Relaxed structures from a DFT study of Pt on Hf's site in HfZrO4 (Pc)

They can include metastable forms and reference structures, such as a clean host or a free molecule. Learned potentials proposed many of the starting structures, and made any amorphous part.

A periodic cell (Hf23O96PtZr24, charge +1, net moment 1 μB), relaxed in HSE06:
144
Lattice="-5.2731 -10.1022 5.0861 -5.25 5.0511 -10.1482 5.2808 -5.0511 -10.1641" pbc="T T T"
Zr -0.12 -1.175 -17.773
O -1.382 -4.848 -16.493
O -1.386 0.186 -16.537
O -0.702 -2.186 -15.972
Hf -2.406 -6.177 -15.204
Hf 0.197 -3.862 -15.236
Hf -2.436 -1.171 -15.241
Pt -4.79 -8.876 -15
O -1.188 -4.864 -13.962
O -3.811 -0.187 -13.963
O -1.18 0.178 -13.992
O -3.826 -5.245 -13.939
O 0.712 -2.853 -13.451
O -1.923 -7.221 -13.417
O -4.555 -2.879 -13.427
O -1.922 -2.178 -13.434
O -4.583 -7.94 -13.275
Zr -0.142 -6.232 -12.682
Zr -2.78 -3.851 -12.669
Zr 2.472 -3.891 -12.712
Zr -0.148 -1.179 -12.702
Zr -2.789 1.19 -12.702
Zr -2.687 -8.888 -12.603
Zr -5.434 -6.181 -12.629
O 3.65 -5.07 -11.59
O -4.008 -10.292 -11.41
O -1.384 -9.937 -11.38
O -4.05 -5.218 -11.383
O 1.134 -5.208 -11.407
O -1.439 -4.87 -11.404
O -4.033 -0.165 -11.414
O -1.406 0.195 -11.428
O -3.341 -7.898 -10.861
O -0.74 -7.272 -10.904
O 1.965 -2.862 -10.89
O -3.355 -2.837 -10.885
O -5.978 -2.192 -10.86
O -0.707 -2.191 -10.901
O -3.355 2.24 -10.91
O -5.978 -7.234 -10.838
Hf 0.2 -8.912 -10.155
Hf 2.809 -6.226 -10.177
Hf -2.443 -1.167 -10.158
Hf -5.079 1.179 -10.152
Hf -2.439 -11.301 -10.12
Hf -5.065 -8.923 -10.145
Hf -2.443 -6.217 -10.126
Hf -5.079 -3.859 -10.119
Hf 0.175 -3.862 -10.143
O 4.215 -4.853 -9.015
O -3.804 -10.275 -8.871
O -1.168 -9.917 -8.868
O -3.812 -5.221 -8.861
O 1.492 -5.198 -8.885
O -6.457 -4.865 -8.862
O -1.163 -4.889 -8.879
O -3.817 -0.171 -8.884
O -6.453 0.191 -8.875
O -1.192 0.179 -8.895
O 0.741 -7.903 -8.368
O 0.735 -2.841 -8.371
O -1.914 -2.196 -8.372
O -4.527 2.216 -8.368
O -1.877 -12.292 -8.304
O -4.535 -7.93 -8.328
O -1.91 -7.251 -8.343
O -7.175 -7.233 -8.329
O 3.363 -7.193 -8.336
O -4.551 -2.861 -8.335
O -7.196 -2.178 -8.318
Zr -0.093 -11.271 -7.668
Zr -2.764 -8.933 -7.581
Zr 2.503 -8.887 -7.612
Zr -5.407 -6.239 -7.605
Zr -0.14 -6.241 -7.599
Zr -8.059 -3.869 -7.592
Zr -2.778 -3.859 -7.586
Zr 2.495 -3.843 -7.614
Zr -5.414 -1.181 -7.601
Zr -0.161 -1.186 -7.607
Zr -2.78 1.178 -7.609
O -1.411 0.177 -6.36
O -4.052 -10.296 -6.324
O 1.232 -10.318 -6.327
O -1.392 -10.094 -6.311
O -4.055 -5.241 -6.319
O 1.221 -5.235 -6.337
O -9.465 -5.101 -6.295
O -6.711 -4.895 -6.32
O -1.416 -4.895 -6.332
O -4.044 -0.173 -6.343
O -3.333 -7.939 -5.787
O 1.914 -7.92 -5.806
O -0.734 -7.305 -5.833
O -5.966 -7.246 -5.784
O -3.365 -2.856 -5.812
O 1.916 -2.859 -5.813
O -5.996 -2.192 -5.796
O -0.733 -2.215 -5.844
O -3.341 2.189 -5.793
O -0.573 -12.569 -5.725
O -8.554 -2.882 -5.695
Hf -5.089 -8.935 -5.073
Hf 0.184 -8.943 -5.06
Hf -2.454 -6.239 -5.064
Hf -5.088 -3.87 -5.055
Hf 0.175 -3.87 -5.064
Hf -2.454 -1.178 -5.084
Hf -2.519 -11.296 -5.011
Hf -7.673 -6.263 -5.048
O -1.197 0.174 -3.857
O -3.837 -10.279 -3.799
O -1.209 -9.92 -3.797
O -9.031 -5.158 -3.797
O -3.812 -5.231 -3.796
O -6.425 -4.878 -3.772
O -1.184 -4.9 -3.812
O -3.844 -0.194 -3.814
O -4.562 -7.926 -3.265
O -7.189 -7.223 -3.26
O -1.925 -7.239 -3.265
O -4.566 -2.87 -3.266
O 0.702 -2.867 -3.287
O -1.921 -2.225 -3.338
O -1.923 -12.26 -3.248
Zr -2.793 -8.903 -2.517
Zr -5.395 -6.244 -2.509
Zr -0.15 -6.238 -2.528
Zr -2.779 -3.867 -2.535
Zr -0.215 -1.174 -2.513
O -1.42 -4.883 -1.262
O -4.054 -10.29 -1.242
O -1.428 -9.917 -1.243
O -4.044 -5.234 -1.242
O -3.355 -7.902 -0.729
O -5.988 -7.254 -0.706
O -3.375 -2.844 -0.748
O -0.746 -2.24 -0.743
Hf -2.47 -11.285 0.03
Hf -5.091 -8.934 0.011
Hf -2.455 -6.229 0.01
O -3.833 -10.289 1.315
O -3.831 -5.219 1.285
O -4.54 -7.906 1.794

A periodic cell (Hf23O96PtZr24, charge -5, net moment 1 μB), relaxed in HSE06:
144
Lattice="-5.2731 -10.1022 5.0861 -5.25 5.0511 -10.1482 5.2808 -5.0511 -10.1641" pbc="T T T"
Zr -0.146 -1.126 -17.822
O -1.375 0.205 -16.485
O -1.357 -4.731 -16.418
O -0.674 -2.146 -15.895
Pt -4.263 -8.222 -15.314
Hf 0.184 -3.886 -15.237
Hf -2.406 -1.172 -15.222
Hf -2.471 -6.275 -15.141
O -3.805 -0.147 -13.985
O -1.166 0.191 -13.973
O -3.855 -5.213 -13.903
O -1.227 -4.839 -13.908
O 0.697 -2.881 -13.401
O -4.52 -2.833 -13.449
O -1.947 -2.158 -13.371
O -1.979 -7.186 -13.227
Zr -2.856 -8.954 -12.693
O -4.665 -8.061 -12.715
Zr -0.182 -6.244 -12.685
Zr 2.494 -3.889 -12.692
Zr -0.144 -1.179 -12.713
Zr -2.796 1.196 -12.655
Zr -5.427 -6.242 -12.575
Zr -2.824 -3.872 -12.627
O 3.729 -5.034 -11.552
O -4.006 -10.355 -11.37
O -1.4 -9.92 -11.42
O 1.165 -5.213 -11.434
O -1.432 -4.852 -11.382
O -4.053 -0.2 -11.437
O -1.398 0.184 -11.428
O -4.064 -5.231 -11.346
O -5.973 -2.209 -11.124
O 1.945 -2.875 -10.862
O -0.708 -2.194 -10.88
O -0.671 -7.198 -10.793
O -3.396 -2.854 -10.785
O -3.32 2.113 -10.782
O -5.995 -7.185 -10.716
O -3.225 -7.996 -10.617
Hf -2.45 -11.285 -10.153
Hf -5.052 -8.902 -10.203
Hf 0.195 -8.926 -10.163
Hf 0.172 -3.882 -10.166
Hf -2.453 -1.17 -10.156
Hf -2.466 -6.211 -10.108
Hf 2.851 -6.216 -10.145
Hf -5.07 1.142 -10.089
Hf -5.245 -3.74 -9.98
O -6.889 -2.659 -8.962
O -3.832 -10.304 -8.874
O -1.186 -9.923 -8.888
O 1.389 -5.265 -8.915
O -6.399 -5.059 -8.861
O -1.191 -4.859 -8.874
O -3.773 -0.162 -8.931
O -1.158 0.154 -8.912
O -3.807 -5.194 -8.836
O 3.932 -4.947 -8.845
O -6.473 0.026 -8.841
O 3.365 -7.331 -8.363
O 0.721 -2.883 -8.363
O -1.919 -2.185 -8.351
O -1.924 -12.282 -8.33
O -4.586 -7.946 -8.3
O 0.699 -7.945 -8.333
O -7.232 -7.253 -8.263
O -1.933 -7.185 -8.257
O -4.602 2.127 -8.283
O -4.546 -2.869 -8.158
Zr 2.525 -3.905 -7.676
Zr -0.129 -11.295 -7.586
Zr 2.482 -8.964 -7.59
Zr -2.793 -8.924 -7.639
Zr -5.394 -6.256 -7.574
Zr -0.128 -6.237 -7.624
Zr -2.764 -3.864 -7.584
Zr -0.137 -1.192 -7.643
Zr -2.821 1.161 -7.622
Zr -8.139 -3.787 -7.49
Zr -5.681 -1.327 -7.425
O -7.618 -1.861 -6.933
O -9.075 -5.475 -6.488
O 1.252 -5.221 -6.366
O -4.073 -0.24 -6.362
O -1.416 0.171 -6.374
O -4.047 -10.292 -6.349
O 1.154 -10.179 -6.324
O -1.45 -9.859 -6.334
O -4.001 -5.258 -6.312
O -1.368 -4.851 -6.342
O -6.586 -4.715 -6.301
O -0.687 -12.197 -5.843
O -3.36 -7.901 -5.818
O 1.915 -7.867 -5.804
O -5.997 -7.218 -5.776
O -0.695 -7.207 -5.79
O 1.928 -2.856 -5.802
O -0.709 -2.184 -5.83
O -3.338 2.141 -5.759
O -3.296 -2.908 -5.723
O -5.818 -2.072 -5.362
Hf -2.402 -11.301 -5.073
Hf -5.086 -8.925 -5.094
Hf 0.16 -8.899 -5.058
Hf -7.743 -6.178 -5.072
Hf -2.447 -6.217 -5.103
Hf 0.209 -3.843 -5.091
Hf -2.465 -1.168 -5.086
Hf -5.051 -3.899 -5
O -1.203 0.2 -3.856
O -3.823 -10.281 -3.84
O -1.202 -9.91 -3.799
O -3.807 -5.232 -3.794
O -6.448 -4.915 -3.789
O -1.202 -4.848 -3.832
O -3.843 -0.196 -3.81
O -9.076 -5.395 -3.705
O -1.931 -7.24 -3.354
O -4.564 -7.924 -3.323
O 0.686 -2.853 -3.274
O -1.938 -2.19 -3.301
O -1.94 -12.253 -3.237
O -7.183 -7.284 -3.234
O -4.582 -2.929 -3.123
Zr -2.783 -8.921 -2.574
Zr -0.152 -6.204 -2.609
Zr -5.434 -6.265 -2.515
Zr -2.779 -3.84 -2.512
Zr -0.154 -1.131 -2.482
O -4.065 -10.287 -1.305
O -4.061 -5.235 -1.268
O -1.417 -4.868 -1.253
O -1.477 -9.911 -1.227
O -3.432 -7.862 -0.886
O -6.016 -7.246 -0.723
O -3.336 -2.873 -0.692
O -0.693 -2.229 -0.707
Hf -2.441 -6.277 -0.06
Hf -5.088 -8.94 -0.036
Hf -2.484 -11.28 0.064
O -3.868 -10.208 1.208
O -3.803 -5.243 1.248
O -4.53 -7.848 1.685

A periodic cell (Hf23O96PtZr24, charge -4), relaxed in HSE06:
144
Lattice="-5.2731 -10.1022 5.0861 -5.25 5.0511 -10.1482 5.2808 -5.0511 -10.1641" pbc="T T T"
Zr -0.14 -1.117 -17.827
O -1.414 -4.878 -16.482
O -1.376 0.203 -16.471
O -0.706 -2.19 -15.943
Hf 0.194 -3.863 -15.231
Hf -2.417 -1.152 -15.225
Hf -2.473 -6.254 -15.117
Pt -4.368 -7.996 -14.73
O -3.803 -0.156 -13.953
O -1.164 0.201 -13.962
O -3.788 -5.112 -13.913
O -1.16 -4.855 -13.941
O 0.702 -2.855 -13.431
O -4.542 -2.823 -13.391
O -1.921 -2.151 -13.412
O -1.918 -7.162 -13.24
O -4.778 -8.19 -12.773
Zr -2.847 -8.954 -12.687
Zr -5.408 -6.264 -12.658
Zr -0.128 -6.233 -12.659
Zr -2.758 -3.834 -12.655
Zr 2.519 -3.843 -12.656
Zr -0.13 -1.166 -12.701
Zr -2.79 1.215 -12.665
O 3.706 -5.057 -11.558
O -1.372 -9.92 -11.432
O -4.027 -5.252 -11.39
O 1.168 -5.202 -11.396
O -1.415 -4.853 -11.391
O -4.04 -0.194 -11.4
O -1.403 0.193 -11.426
O -4.012 -10.345 -11.341
O 1.857 -2.846 -10.874
O -5.964 -2.209 -10.904
O -0.737 -2.186 -10.895
O -0.667 -7.217 -10.796
O -3.349 -2.861 -10.842
O -3.321 2.139 -10.812
O -3.255 -7.976 -10.706
O -5.952 -7.173 -10.738
Hf -2.426 -11.276 -10.159
Hf -5.052 -8.914 -10.171
Hf 0.156 -3.87 -10.152
Hf -2.449 -1.158 -10.154
Hf 0.198 -8.947 -10.135
Hf -2.432 -6.242 -10.131
Hf 2.824 -6.209 -10.14
Hf -5.088 -3.882 -10.142
Hf -5.083 1.171 -10.104
O -3.813 -10.286 -8.862
O -1.163 -9.954 -8.878
O 1.371 -5.254 -8.895
O -3.829 -5.234 -8.875
O -6.462 -4.888 -8.903
O -1.219 -4.862 -8.868
O -3.816 -0.214 -8.862
O -6.433 0.126 -8.869
O -1.186 0.161 -8.915
O 3.915 -4.936 -8.848
O -1.919 -12.319 -8.433
O 3.364 -7.309 -8.372
O -7.12 -2.246 -8.425
O -1.919 -2.195 -8.366
O -4.576 -7.932 -8.299
O 0.702 -7.915 -8.336
O -7.222 -7.206 -8.303
O -1.926 -7.205 -8.287
O -4.556 -2.887 -8.321
O 0.711 -2.882 -8.349
O -4.589 2.116 -8.289
Zr -8.102 -3.91 -7.66
Zr 2.519 -3.904 -7.669
Zr -2.77 -8.927 -7.616
Zr 2.483 -8.923 -7.582
Zr -5.426 -6.237 -7.61
Zr -0.141 -6.224 -7.613
Zr -2.787 -3.868 -7.609
Zr -5.446 -1.204 -7.572
Zr -0.147 -1.193 -7.647
Zr -2.803 1.205 -7.613
Zr -0.103 -11.393 -7.538
O -9.141 -5.358 -6.441
O -1.419 0.157 -6.378
O -4.048 -10.273 -6.339
O 1.152 -10.167 -6.324
O -1.433 -9.839 -6.32
O -4.028 -5.241 -6.338
O 1.238 -5.213 -6.346
O -6.637 -4.792 -6.348
O -1.404 -4.842 -6.33
O -8.702 -2.514 -6.294
O -4.059 -0.203 -6.311
O -0.92 -12.303 -6.001
O -3.35 -7.895 -5.792
O 1.913 -7.854 -5.793
O -5.99 -7.218 -5.81
O -0.701 -7.192 -5.781
O 1.936 -2.867 -5.779
O -3.36 -2.849 -5.809
O -0.708 -2.193 -5.827
O -3.337 2.168 -5.793
O -6.014 -2.19 -5.714
Hf -2.419 -11.29 -5.093
Hf -5.092 -8.904 -5.083
Hf 0.165 -8.884 -5.06
Hf -7.767 -6.172 -5.089
Hf -2.447 -6.215 -5.079
Hf -5.087 -3.882 -5.077
Hf 0.195 -3.846 -5.063
Hf -2.446 -1.167 -5.059
O -1.173 0.17 -3.857
O -3.852 -10.27 -3.833
O -1.194 -9.926 -3.826
O -3.825 -5.217 -3.81
O -6.471 -4.878 -3.829
O -1.191 -4.875 -3.809
O -3.804 -0.168 -3.781
O -9.05 -5.475 -3.652
O -4.545 -7.912 -3.298
O -7.149 -7.291 -3.287
O -1.921 -7.237 -3.295
O -4.577 -2.873 -3.258
O -1.925 -2.226 -3.319
O -1.967 -12.235 -3.224
O 0.689 -2.864 -3.244
Zr -2.785 -8.933 -2.577
Zr -5.44 -6.233 -2.55
Zr -0.162 -6.216 -2.532
Zr -2.791 -3.852 -2.518
Zr -0.153 -1.125 -2.464
O -4.039 -10.304 -1.315
O -1.406 -9.922 -1.29
O -4.056 -5.256 -1.256
O -1.432 -4.883 -1.25
O -3.342 -7.924 -0.801
O -6.008 -7.267 -0.798
O -3.364 -2.86 -0.744
O -0.711 -2.228 -0.704
Hf -5.107 -8.945 -0.068
Hf -2.465 -11.283 -0.01
Hf -2.463 -6.261 0.01
O -3.866 -10.277 1.189
O -3.777 -5.202 1.269
O -4.558 -7.895 1.603

A periodic cell (Hf23O96PtZr24, charge -2), relaxed in HSE06:
144
Lattice="-5.2731 -10.1022 5.0861 -5.25 5.0511 -10.1482 5.2808 -5.0511 -10.1641" pbc="T T T"
Zr -0.119 -1.096 -17.823
O -1.392 -4.878 -16.489
O -1.366 0.215 -16.458
O -0.708 -2.19 -15.965
Hf -2.44 -6.227 -15.215
Hf 0.186 -3.857 -15.247
Hf -2.413 -1.17 -15.224
O -3.825 -5.247 -13.959
O -1.192 -4.87 -13.968
O -3.805 -0.174 -13.951
O -1.175 0.183 -13.944
O -1.913 -7.245 -13.439
O -4.549 -2.88 -13.406
O 0.704 -2.871 -13.43
O -1.916 -2.182 -13.414
O -4.533 -7.941 -13.003
Zr -2.832 -8.938 -12.681
Zr -5.423 -6.27 -12.654
Zr -0.152 -6.242 -12.691
Zr -2.783 -3.875 -12.685
Zr 2.465 -3.86 -12.715
Zr -0.14 -1.174 -12.681
Zr -2.778 1.192 -12.658
O -1.392 -9.919 -11.415
O -4.021 -5.247 -11.397
O 1.212 -5.222 -11.435
O -1.407 -4.866 -11.42
O 3.782 -4.903 -11.441
O -4.046 -0.19 -11.401
O -1.404 0.172 -11.413
O -4.033 -10.309 -11.347
O -0.698 -7.224 -10.867
O -3.343 -2.864 -10.872
O 1.919 -2.853 -10.89
O -5.971 -2.204 -10.87
O -0.713 -2.195 -10.876
O -5.967 -7.193 -10.758
O -3.312 2.136 -10.817
O -3.265 -7.975 -10.686
Hf -2.448 -11.263 -10.155
Hf 0.193 -8.918 -10.155
Hf 0.181 -3.882 -10.161
Hf -5.063 -8.908 -10.135
Hf -2.445 -6.232 -10.129
Hf 2.826 -6.218 -10.113
Hf -5.082 -3.888 -10.147
Hf -2.446 -1.18 -10.144
Hf -5.079 1.185 -10.118
O -1.183 -9.924 -8.887
O 1.378 -5.257 -8.903
O -3.837 -5.241 -8.87
O -6.466 -4.868 -8.871
O -1.213 -4.86 -8.884
O -3.815 -0.198 -8.872
O -6.435 0.141 -8.871
O -1.183 0.159 -8.894
O -3.821 -10.296 -8.847
O 3.932 -4.935 -8.819
O -1.911 -12.29 -8.353
O 3.369 -7.3 -8.387
O 0.714 -2.883 -8.357
O -7.148 -2.206 -8.35
O -4.583 -7.94 -8.274
O 0.701 -7.913 -8.334
O -7.218 -7.211 -8.295
O -1.924 -7.204 -8.293
O -4.545 -2.881 -8.344
O -1.92 -2.19 -8.342
O -4.563 2.162 -8.319
Zr 2.519 -3.9 -7.654
Zr -0.148 -11.29 -7.624
Zr -2.789 -8.909 -7.604
Zr 2.495 -8.914 -7.603
Zr -5.428 -6.235 -7.587
Zr -0.148 -6.227 -7.607
Zr -8.039 -3.875 -7.617
Zr -2.784 -3.875 -7.606
Zr -5.403 -1.195 -7.6
Zr -0.141 -1.197 -7.619
Zr -2.792 1.19 -7.607
O -1.412 0.169 -6.354
O -4.045 -10.278 -6.319
O 1.223 -10.278 -6.346
O -1.416 -9.876 -6.34
O -9.198 -5.426 -6.329
O -4.028 -5.236 -6.325
O 1.252 -5.237 -6.345
O -1.394 -4.855 -6.329
O -6.648 -4.845 -6.326
O -4.047 -0.184 -6.329
Pt 0.189 -13.908 -5.958
O -0.735 -12.171 -5.812
O -3.336 -7.906 -5.777
O 1.922 -7.907 -5.788
O -5.976 -7.241 -5.789
O -0.694 -7.223 -5.775
O 1.928 -2.861 -5.785
O -8.6 -2.843 -5.849
O -3.351 -2.848 -5.807
O -5.988 -2.197 -5.788
O -0.708 -2.195 -5.798
O -3.341 2.18 -5.777
Hf -2.449 -11.277 -5.059
Hf -5.088 -8.917 -5.061
Hf 0.173 -8.932 -5.078
Hf -2.437 -6.224 -5.063
Hf -5.083 -3.879 -5.063
Hf 0.206 -3.873 -5.075
Hf -2.449 -1.17 -5.079
Hf -7.724 -6.219 -5.021
O -3.845 -10.285 -3.802
O -1.213 -9.905 -3.819
O -3.805 -5.216 -3.797
O -6.431 -4.897 -3.807
O -1.178 -4.866 -3.798
O -3.837 -0.183 -3.812
O -1.196 0.2 -3.823
O -9.015 -5.356 -3.662
O -4.544 -7.917 -3.281
O -7.148 -7.283 -3.252
O -1.919 -7.226 -3.271
O -4.56 -2.869 -3.26
O 0.705 -2.859 -3.265
O -1.93 -2.182 -3.285
O -1.958 -12.25 -3.228
Zr -2.777 -8.928 -2.553
Zr -5.417 -6.239 -2.523
Zr -0.158 -6.239 -2.524
Zr -2.783 -3.86 -2.51
Zr -0.172 -1.182 -2.532
O -4.046 -10.291 -1.264
O -1.422 -9.912 -1.249
O -4.056 -5.236 -1.249
O -1.435 -4.89 -1.247
O -3.347 -7.901 -0.8
O -6.01 -7.249 -0.746
O -3.367 -2.854 -0.727
O -0.732 -2.212 -0.744
Hf -2.471 -11.281 0.018
Hf -5.084 -8.909 -0.021
Hf -2.477 -6.251 0.023
O -3.861 -10.24 1.268
O -3.806 -5.171 1.266
O -4.465 -7.765 1.596

A periodic cell (Hf23O96PtZr24, charge -1, net moment 1 μB), relaxed in HSE06:
144
Lattice="-5.2731 -10.1022 5.0861 -5.25 5.0511 -10.1482 5.2808 -5.0511 -10.1641" pbc="T T T"
Zr -0.138 -1.136 -17.813
O -1.398 -4.859 -16.49
O -1.377 0.2 -16.526
O -0.698 -2.181 -15.972
Hf -2.44 -6.217 -15.222
Hf 0.189 -3.862 -15.236
Hf -2.425 -1.164 -15.239
Pt -4.951 -8.762 -14.983
O -1.199 -4.871 -13.964
O -3.809 -0.183 -13.959
O -1.175 0.183 -13.989
O -3.838 -5.253 -13.945
O -1.935 -7.23 -13.417
O -4.556 -2.885 -13.408
O 0.698 -2.874 -13.433
O -1.925 -2.181 -13.431
O -4.548 -7.933 -12.991
Zr -0.15 -6.238 -12.688
Zr -2.78 -3.866 -12.677
Zr 2.486 -3.889 -12.696
Zr -0.142 -1.181 -12.706
Zr -2.781 1.192 -12.679
Zr -2.741 -8.917 -12.643
Zr -5.439 -6.187 -12.627
O 3.721 -5.038 -11.564
O -4.004 -10.325 -11.421
O -1.382 -9.923 -11.395
O -4.034 -5.233 -11.381
O 1.165 -5.224 -11.415
O -1.425 -4.872 -11.41
O -4.036 -0.201 -11.414
O -1.391 0.176 -11.436
O -0.704 -7.25 -10.875
O -3.346 -2.855 -10.872
O 1.925 -2.874 -10.875
O -5.972 -2.193 -10.852
O -0.716 -2.192 -10.892
O -5.96 -7.198 -10.771
O -3.297 2.116 -10.814
O -3.265 -7.968 -10.742
Hf -5.053 -8.918 -10.166
Hf 2.813 -6.217 -10.18
Hf 0.174 -3.868 -10.156
Hf -2.449 -1.167 -10.159
Hf -2.437 -11.292 -10.137
Hf 0.194 -8.937 -10.142
Hf -2.433 -6.233 -10.121
Hf -5.079 -3.868 -10.121
Hf -5.07 1.172 -10.138
O 4.077 -4.782 -8.966
O -3.822 -10.29 -8.887
O -1.176 -9.939 -8.866
O -3.817 -5.228 -8.864
O 1.446 -5.226 -8.891
O -6.462 -4.873 -8.864
O -1.182 -4.879 -8.877
O -3.828 -0.186 -8.874
O -6.456 0.187 -8.866
O -1.2 0.187 -8.907
O 0.713 -2.864 -8.357
O -1.922 -2.187 -8.365
O -1.919 -12.291 -8.328
O -4.558 -7.94 -8.311
O 0.723 -7.913 -8.348
O -7.2 -7.219 -8.305
O -1.909 -7.226 -8.306
O 3.348 -7.183 -8.341
O -4.554 -2.873 -8.329
O -7.192 -2.187 -8.313
O -4.562 2.2 -8.331
Zr -0.138 -11.331 -7.576
Zr -2.775 -8.933 -7.61
Zr 2.492 -8.897 -7.612
Zr -5.407 -6.238 -7.603
Zr -0.136 -6.231 -7.599
Zr -8.08 -3.917 -7.583
Zr -2.775 -3.864 -7.594
Zr 2.487 -3.853 -7.636
Zr -5.428 -1.189 -7.594
Zr -0.157 -1.178 -7.631
Zr -2.793 1.197 -7.612
O -9.121 -5.439 -6.456
O -1.412 0.177 -6.367
O -4.037 -10.296 -6.347
O 1.236 -10.276 -6.336
O -1.406 -9.951 -6.328
O -4.02 -5.248 -6.325
O 1.234 -5.223 -6.339
O -1.4 -4.869 -6.33
O -6.615 -4.834 -6.32
O -4.053 -0.178 -6.334
O -3.336 -7.925 -5.788
O 1.915 -7.902 -5.8
O -0.709 -7.25 -5.791
O -5.975 -7.238 -5.794
O -8.643 -2.87 -5.759
O -3.362 -2.853 -5.81
O 1.924 -2.86 -5.795
O -5.997 -2.183 -5.773
O -0.718 -2.2 -5.831
O -3.337 2.171 -5.772
O -0.702 -12.308 -5.746
Hf -2.443 -11.307 -5.057
Hf -5.081 -8.934 -5.087
Hf 0.176 -8.935 -5.07
Hf -7.713 -6.22 -5.101
Hf -2.448 -6.232 -5.069
Hf -5.083 -3.879 -5.066
Hf 0.184 -3.861 -5.059
Hf -2.446 -1.174 -5.075
O -1.196 0.177 -3.854
O -3.847 -10.282 -3.824
O -1.221 -9.894 -3.806
O -9.129 -5.16 -3.841
O -3.827 -5.227 -3.802
O -6.467 -4.875 -3.794
O -1.188 -4.891 -3.807
O -3.84 -0.196 -3.805
O -4.577 -7.924 -3.275
O -1.939 -7.228 -3.257
O -4.575 -2.876 -3.253
O 0.702 -2.873 -3.258
O -1.922 -2.226 -3.323
O -1.949 -12.233 -3.208
O -7.225 -7.202 -3.233
Zr -2.804 -8.92 -2.544
Zr -5.426 -6.238 -2.524
Zr -0.16 -6.241 -2.528
Zr -2.783 -3.865 -2.528
Zr -0.158 -1.154 -2.498
O -4.055 -10.285 -1.287
O -1.421 -4.882 -1.255
O -1.427 -9.902 -1.245
O -4.053 -5.24 -1.247
O -3.359 -7.903 -0.738
O -5.992 -7.248 -0.721
O -3.357 -2.858 -0.729
O -0.712 -2.218 -0.71
Hf -2.466 -11.282 0.022
Hf -5.093 -8.935 -0.011
Hf -2.465 -6.239 0.024
O -3.85 -10.252 1.218
O -3.826 -5.221 1.286
O -4.562 -7.924 1.798
